Relaxed surfaces of Sr3FeGaO6 (Cmmm)

Miller indices refer to the conventional cell with roughly a = 20.0 Å, b = 5.5 Å, c = 5.5 Å. A slab's termination, or an adsorbate's site, needn't be the most stable one. Unless it was free, the lattice is the bulk crystal's, which may come from another functional.

A (100) slab (8 Fe, 8 Ga, 48 O and 24 Sr atoms), relaxed in r2SCAN+U:
88
Lattice="7.7622 0 0 0.0005 7.7622 0 0 0 33.3234" pbc="T T F"
O 1.94 1.94 7.716
O 5.821 1.94 7.697
O 1.94 5.821 7.697
O 5.821 5.821 7.716
Sr 3.88 -0.001 8.034
Sr 0 3.88 8.034
Sr 3.88 3.88 8.033
Sr 7.762 7.761 8.033
Fe 1.94 1.94 9.579
Ga 5.821 1.94 9.553
Ga 1.941 5.821 9.553
Fe 5.822 5.821 9.579
O 5.821 0.017 9.942
O 3.898 1.94 9.942
O 7.745 1.94 9.943
O 1.94 3.898 9.942
O 5.821 3.863 9.943
O 0.017 5.821 9.942
O 3.864 5.821 9.943
O 1.941 7.744 9.943
Sr 0 0 11.644
Sr 3.881 0 11.646
Sr 0 3.881 11.646
Sr 3.881 3.881 11.644
O 5.822 0.016 13.34
O 3.897 1.941 13.34
O 7.746 1.939 13.34
O 1.941 3.897 13.34
O 5.821 3.864 13.34
O 0.016 5.822 13.34
O 3.865 5.821 13.34
O 1.94 7.746 13.34
Fe 1.94 1.94 13.701
Ga 5.821 1.94 13.716
Ga 1.94 5.821 13.716
Fe 5.822 5.821 13.701
Sr -0.001 -0.001 15.268
Sr 3.881 0 15.285
Sr 0 3.881 15.285
Sr 3.881 3.881 15.268
O 1.941 1.941 15.585
O 5.821 1.94 15.588
O 1.94 5.821 15.588
O 5.822 5.822 15.585
O 3.88 -0.001 17.736
O 0 3.88 17.736
O 3.88 3.88 17.739
O 7.762 7.761 17.739
Sr 5.821 1.94 18.038
Sr 1.94 5.821 18.038
Sr 1.94 1.94 18.055
Sr 5.821 5.821 18.055
Fe -0.001 -0.001 19.622
Ga 3.88 -0.001 19.607
Ga -0.001 3.88 19.607
Fe 3.881 3.88 19.622
O 1.956 0 19.983
O 3.88 1.923 19.984
O 0 1.956 19.983
O 1.924 3.88 19.984
O 5.837 3.881 19.983
O 3.881 5.837 19.983
O 7.761 5.805 19.984
O 5.805 7.761 19.984
Sr 1.94 1.94 21.68
Sr 5.821 1.94 21.677
Sr 1.94 5.821 21.677
Sr 5.821 5.821 21.68
O 1.957 -0.001 23.381
O 3.88 1.922 23.381
O -0.001 1.957 23.381
O 1.923 3.88 23.381
O 5.839 3.88 23.381
O 3.881 5.838 23.381
O 7.762 5.804 23.381
O 5.804 7.761 23.381
Fe -0.001 -0.001 23.745
Fe 3.881 3.88 23.745
Ga 7.762 3.88 23.771
Ga 3.881 7.761 23.771
Sr 1.94 1.94 25.29
Sr 5.821 1.94 25.29
Sr 1.94 5.821 25.29
Sr 5.822 5.821 25.29
O 0 0 25.607
O 3.881 -0.001 25.627
O 0 3.881 25.627
O 3.881 3.881 25.607

A (111) slab (8 Fe, 8 Ga, 48 O and 24 Sr atoms), relaxed in r2SCAN+U:
88
Lattice="7.7622 0 0 1.9403 10.221 0 0 0 29.9995" pbc="T T F"
O 3.83 7.764 7.599
O 7.814 7.762 7.604
Ga 1.942 7.343 7.937
Fe 5.818 7.347 7.886
O 1.94 5.61 8.524
O 5.821 5.619 8.486
Sr 1.947 3.245 8.797
Sr 5.816 3.221 8.797
O 3.885 1.477 8.904
O 7.758 1.485 8.881
Sr 3.878 9.88 9.156
Sr 7.765 9.876 9.156
O 1.942 8.324 9.586
O 5.82 8.284 9.562
Sr 3.883 6.251 10.038
Sr 7.759 6.263 10.03
O 3.885 3.862 10.537
O 7.759 3.859 10.532
Ga 3.881 1.991 10.787
Fe 7.762 1.976 10.791
O 1.955 1.629 10.86
O 5.808 1.626 10.861
O 3.914 8.606 11.456
O 7.729 8.608 11.452
Fe 1.94 8.246 11.569
Ga 5.822 8.222 11.57
O 5.823 6.384 11.95
O 1.938 6.398 11.961
Sr 1.939 3.928 12.439
Sr 5.823 3.942 12.437
O 3.88 2.007 12.765
O 7.764 2.013 12.808
Sr 1.943 0.371 13.09
Sr 5.819 0.37 13.091
O 1.94 8.939 13.418
O 5.822 8.925 13.399
Sr 3.882 7.038 13.777
Sr 7.762 7.02 13.782
O 3.882 4.605 14.251
O 7.762 4.606 14.262
Fe 3.881 2.751 14.613
Ga 7.762 2.762 14.611
O 1.925 2.413 14.685
O 5.837 2.411 14.686
O 3.866 9.283 15.313
O 7.778 9.282 15.315
Ga 1.941 8.933 15.389
Fe 5.822 8.943 15.387
O 1.941 7.088 15.738
O 5.821 7.09 15.748
Sr 1.941 4.674 16.218
Sr 5.822 4.657 16.223
O 3.882 2.77 16.6
O 7.762 2.755 16.582
Sr 1.943 1.103 16.909
Sr 5.819 1.103 16.909
O 1.94 9.682 17.192
O 5.822 9.687 17.235
Sr 3.879 7.753 17.563
Sr 7.764 7.767 17.56
O 3.88 5.311 18.05
O 7.764 5.296 18.039
Fe 7.763 3.448 18.431
Ga 3.881 3.472 18.429
O 1.975 3.086 18.547
O 5.788 3.088 18.544
O 3.895 10.069 19.139
O 7.748 10.065 19.139
Fe 1.941 9.719 19.209
Ga 5.821 9.704 19.212
O 1.945 7.836 19.466
O 5.818 7.833 19.463
Sr 1.943 5.432 19.968
Sr 5.82 5.444 19.962
O 3.882 3.411 20.438
O 7.762 3.37 20.414
Sr 1.938 1.819 20.843
Sr 5.825 1.815 20.844
O 1.944 10.21 21.119
O 5.819 10.217 21.096
Sr 3.887 8.473 21.202
Sr 7.756 8.451 21.203
O 3.881 6.076 21.513
O 7.764 6.085 21.474
Fe 3.884 4.348 22.113
Ga 7.761 4.352 22.062
O 1.889 3.932 22.396
O 5.874 3.932 22.399
